Relaxed point defects in Nb2N (P-31m)

Each is one defect in a periodic cell, named by the atoms that it adds and removes. Nearby atoms may have rearranged, and its site needn't be the most stable one. Unless it was free, the lattice is the bulk crystal's, which may come from another functional.

Al in place of one Nb atom (AlN24Nb47), relaxed in r2SCAN:
72
Lattice="0 0 -9.9544 -5.303 -9.185 0 -5.303 9.185 0" pbc="T T T"
N -7.953 -4.591 -9.952
N -2.65 -4.59 -9.952
N -5.284 0.002 -9.945
Nb -6.169 -7.666 -8.721
Nb -6.175 -4.594 -8.721
Nb -8.832 -3.052 -8.714
Nb -3.531 -3.057 -8.718
Nb -6.209 -1.524 -8.711
Al -8.808 0.002 -8.743
Nb -3.532 0.002 -8.717
Nb -6.21 1.528 -8.711
Nb -8.832 3.056 -8.713
Nb -3.531 3.061 -8.718
Nb -6.175 4.598 -8.721
Nb -6.169 7.67 -8.721
N -5.305 -6.127 -7.466
N -5.292 -3.069 -7.461
N -7.94 -1.531 -7.471
N -2.642 -1.527 -7.466
N -7.94 1.535 -7.471
N -2.642 1.531 -7.466
N -5.292 3.073 -7.461
N -5.304 6.131 -7.466
Nb -7.062 -6.127 -6.209
Nb -4.42 -4.603 -6.213
Nb -7.059 -3.06 -6.206
Nb -9.688 -1.513 -6.232
Nb -4.412 -1.535 -6.214
Nb -7.045 0.002 -6.233
Nb -1.764 0.002 -6.21
Nb -9.688 1.517 -6.232
Nb -4.412 1.539 -6.214
Nb -7.06 3.065 -6.206
Nb -4.42 4.607 -6.212
Nb -7.062 6.131 -6.209
N -7.952 -4.59 -4.974
N -10.595 0.002 -4.981
N -5.302 0.002 -4.98
N -7.952 4.594 -4.974
Nb -6.182 -7.647 -3.746
Nb -3.535 -6.121 -3.731
Nb -6.19 -4.593 -3.733
Nb -3.54 -3.057 -3.742
Nb -6.193 -1.532 -3.746
Nb -8.835 0.002 -3.738
Nb -3.536 0.002 -3.745
Nb -6.193 1.536 -3.746
Nb -3.539 3.06 -3.742
Nb -6.189 4.596 -3.733
Nb -3.535 6.124 -3.731
Nb -6.182 7.65 -3.746
N -5.299 -6.139 -2.476
N -5.304 -3.057 -2.491
N -7.954 -1.525 -2.478
N -2.655 -1.531 -2.494
N -7.954 1.529 -2.478
N -2.655 1.535 -2.494
N -5.304 3.061 -2.491
N -5.299 6.143 -2.476
Nb -4.416 -4.59 -1.236
Nb -7.069 -3.061 -1.233
Nb -1.765 -3.055 -1.237
Nb -9.711 -1.525 -1.196
Nb -4.422 -1.531 -1.232
Nb -7.082 0.002 -1.212
Nb -1.79 0.002 -1.245
Nb -9.711 1.53 -1.196
Nb -4.422 1.534 -1.233
Nb -7.069 3.064 -1.233
Nb -1.765 3.059 -1.237
Nb -4.416 4.593 -1.237
N -0.054 0.002 -0.036
